Relaxed structures: Pnnm InS(100) on I-42d CuInS2(110)

2 cells of InS(100) on 2 of CuInS2(110), with [001] along [1-10]; the film is strained by +3.8% and −1.7% in the plane and −2.6% along its normal. The learned potential PET-MAD placed the film on the substrate, for up to three pairs of terminations. DFT then relaxed up to 6 Å on each side of the interface, with the rest of the substrate held and the rest of the film rigid, and the same atoms of each slab alone.

The interface (24 Cu, 64 In and 88 S atoms), relaxed in r2SCAN+rVV10:
176
Lattice="4.4591 6.3681 0 -9.0945 6.3681 0 0 0 60.48" pbc="T T F"
S 1.046 3.769 6.724
S -1.272 10.137 6.724
S -1.075 0.843 6.848
S -3.393 7.211 6.848
Cu -0.854 2.984 7.524
In -5.427 5.997 7.457
In 1.35 5.997 7.457
Cu -3.172 9.352 7.524
Cu -4.719 3.312 8.706
Cu 2.058 3.312 8.706
S -2.435 3.916 8.793
S -4.753 10.284 8.793
In -9.027 6.399 8.873
In -2.251 6.399 8.873
S -6.765 7.344 9.013
S 0.012 7.344 9.013
S -5.639 4.064 10.699
S 1.138 4.064 10.699
In -1.183 3.179 10.808
Cu -5.688 6.367 10.808
Cu 1.089 6.367 10.808
In -3.501 9.547 10.808
S -3.504 7.072 10.933
S 3.273 7.072 10.933
S -6.908 7.072 12.645
S -0.131 7.072 12.645
Cu 0 0 12.758
In -4.547 3.184 12.758
In 2.229 3.184 12.758
Cu -2.318 6.368 12.758
S -2.231 4.072 12.871
S -4.549 10.441 12.871
S -1.072 0.888 14.588
S -3.39 7.256 14.588
Cu -1.159 3.184 14.701
In -5.706 6.368 14.701
In 1.071 6.368 14.701
Cu -3.477 9.552 14.701
S 1.028 3.888 14.814
S -1.29 10.256 14.814
S -2.36 3.888 16.532
S -4.678 10.256 16.532
In 0 0 16.645
Cu -4.547 3.184 16.645
Cu 2.23 3.184 16.645
In -2.318 6.368 16.645
S -6.778 7.256 16.758
S -0.001 7.257 16.758
S -5.619 4.072 18.475
S 1.157 4.073 18.475
In -1.159 3.184 18.588
Cu -5.706 6.368 18.588
Cu 1.071 6.368 18.588
In -3.477 9.552 18.588
S -3.519 7.072 18.701
S 3.257 7.072 18.701
S -6.908 7.072 20.419
S -0.131 7.072 20.419
Cu 0 0 20.532
In -4.547 3.184 20.532
In 2.23 3.184 20.532
Cu -2.318 6.368 20.532
S -2.231 4.072 20.645
S -4.549 10.441 20.645
S -1.072 0.888 22.363
S -3.39 7.256 22.363
Cu -1.159 3.184 22.475
In -5.706 6.368 22.475
In 1.071 6.368 22.475
Cu -3.477 9.552 22.475
S 1.028 3.888 22.588
S -1.29 10.256 22.588
S -2.355 3.882 24.308
S -4.657 10.251 24.324
Cu -4.551 3.193 24.447
In -2.323 6.366 24.425
Cu -6.822 9.522 24.36
In -4.634 12.728 24.4
S -0.001 7.255 24.54
S -6.781 7.246 24.558
S -5.688 4.15 26.226
S 1.242 4.093 26.171
In -1.056 3.188 26.344
S -3.653 7.126 26.414
S 3.296 7.065 26.442
In -3.495 9.589 26.432
Cu -5.825 6.416 26.51
Cu 1.067 6.409 26.477
Cu -2.1 6.201 27.662
In 0.176 9.203 27.763
In -6.841 9.453 28.2
S -2.287 4.093 28.288
S -0.17 6.943 28.314
Cu -9.022 6.371 28.394
S -6.823 7.008 28.523
S -4.557 10.419 28.566
S 2.986 7.389 29.693
S 0.706 4.169 29.782
In 2.163 5.635 31.168
In -6.843 7.099 31.215
In -0.083 2.299 31.265
In -4.637 10.355 31.409
S -2.092 3.797 31.826
S 0.111 7.002 31.823
S -4.477 7.856 31.801
S -2.219 10.994 31.787
In -1.244 5.574 33.337
In 0.99 8.761 33.341
S 0.811 4.144 33.984
In -3.456 7.126 34.007
S 3.038 7.326 33.992
In -1.213 10.312 34.025
S -5.17 5.96 35.5
S -2.945 9.145 35.488
In -0.095 2.41 35.581
In 2.126 5.587 35.586
S -2.153 3.847 36.131
S 0.073 7.033 36.131
In -7.034 7.266 36.534
In -4.805 10.45 36.534
In -1.369 5.669 37.734
In 0.86 8.853 37.734
S -5.6 8.63 38.174
S -3.37 11.814 38.174
S 0.695 4.234 38.276
S 2.925 7.418 38.276
In -3.542 7.194 38.72
In -1.313 10.378 38.72
In -0.113 2.421 39.916
In 2.117 5.605 39.916
S -4.975 5.829 40.358
S -2.745 9.013 40.358
S -2.174 3.853 40.465
S 0.056 7.037 40.465
In -7.034 7.266 40.907
In -4.805 10.45 40.907
In -1.369 5.669 42.107
In 0.86 8.853 42.107
S -5.6 8.63 42.547
S -3.37 11.814 42.547
S 0.695 4.234 42.649
S 2.925 7.418 42.649
In -3.542 7.194 43.093
In -1.313 10.378 43.093
In -0.113 2.421 44.289
In 2.117 5.605 44.289
S -4.975 5.829 44.731
S -2.745 9.013 44.731
S -2.174 3.853 44.838
S 0.056 7.037 44.838
In -7.034 7.266 45.28
In -4.805 10.45 45.28
In -1.369 5.669 46.48
In 0.86 8.853 46.48
S -5.6 8.63 46.92
S -3.37 11.814 46.92
S 0.695 4.234 47.022
S 2.925 7.418 47.022
In -3.561 7.204 47.382
In -1.331 10.388 47.382
In 0.008 2.342 48.612
In 2.237 5.526 48.612
S -4.923 5.788 49.021
S -2.694 8.972 49.021
S -1.936 3.694 49.592
S 0.294 6.878 49.592
In -6.956 7.217 49.781
In -4.727 10.401 49.781
In -1.93 6.06 50.616
In 0.299 9.244 50.616
S -5.668 8.689 51.368
S -3.438 11.873 51.368
In -3.772 7.367 52.44
In -1.542 10.552 52.44
S -4.602 5.574 53.804
S -2.372 8.759 53.804

The strained slab of Pnnm InS(100) alone (40 In and 40 S atoms), relaxed in r2SCAN+rVV10:
80
Lattice="4.4591 6.3681 0 -9.0945 6.3681 0 0 0 38.4" pbc="T T F"
S 0.975 4.027 6.851
S 3.205 7.211 6.852
In -0.365 2.594 8.225
In 1.864 5.777 8.225
S -2.26 3.923 9.331
S -0.03 7.109 9.331
In -7.622 7.665 10.053
In -5.393 10.849 10.053
In -1.328 5.644 10.891
In 0.901 8.829 10.892
S -5.39 8.477 11.052
S -3.165 11.663 11.057
S 0.69 4.232 11.692
S 2.919 7.417 11.691
In -3.464 7.135 12.06
In -1.235 10.32 12.06
In -0.145 2.443 13.31
In 2.086 5.628 13.31
S -5.017 5.85 13.656
S -2.788 9.034 13.655
S -2.186 3.873 13.841
S 0.044 7.057 13.841
In -7.046 7.277 14.247
In -4.817 10.461 14.247
In -1.381 5.68 15.446
In 0.848 8.864 15.446
S -5.612 8.641 15.886
S -3.382 11.825 15.886
S 0.683 4.245 15.989
S 2.913 7.429 15.989
In -3.554 7.205 16.432
In -1.325 10.389 16.432
In -0.124 2.432 17.628
In 2.105 5.616 17.628
S -4.987 5.84 18.07
S -2.757 9.024 18.07
S -2.185 3.864 18.178
S 0.044 7.049 18.178
In -7.046 7.277 18.62
In -4.817 10.461 18.62
In -1.381 5.68 19.819
In 0.848 8.864 19.819
S -5.612 8.641 20.259
S -3.382 11.825 20.259
S 0.683 4.245 20.362
S 2.913 7.429 20.362
In -3.554 7.205 20.805
In -1.325 10.389 20.805
In -0.124 2.432 22.001
In 2.105 5.616 22.001
S -4.987 5.84 22.444
S -2.757 9.024 22.444
S -2.185 3.864 22.551
S 0.044 7.049 22.551
In -7.046 7.277 22.993
In -4.817 10.461 22.993
In -1.381 5.68 24.192
In 0.848 8.864 24.192
S -5.612 8.641 24.632
S -3.382 11.825 24.632
S 0.683 4.245 24.735
S 2.913 7.429 24.735
In -3.572 7.215 25.095
In -1.343 10.399 25.095
In -0.004 2.354 26.324
In 2.226 5.538 26.324
S -4.935 5.8 26.733
S -2.705 8.984 26.733
S -1.948 3.705 27.304
S 0.282 6.889 27.304
In -6.968 7.228 27.494
In -4.738 10.412 27.494
In -1.942 6.072 28.329
In 0.287 9.256 28.329
S -5.679 8.7 29.08
S -3.45 11.884 29.08
In -3.783 7.379 30.152
In -1.554 10.563 30.152
S -4.614 5.586 31.516
S -2.384 8.77 31.516
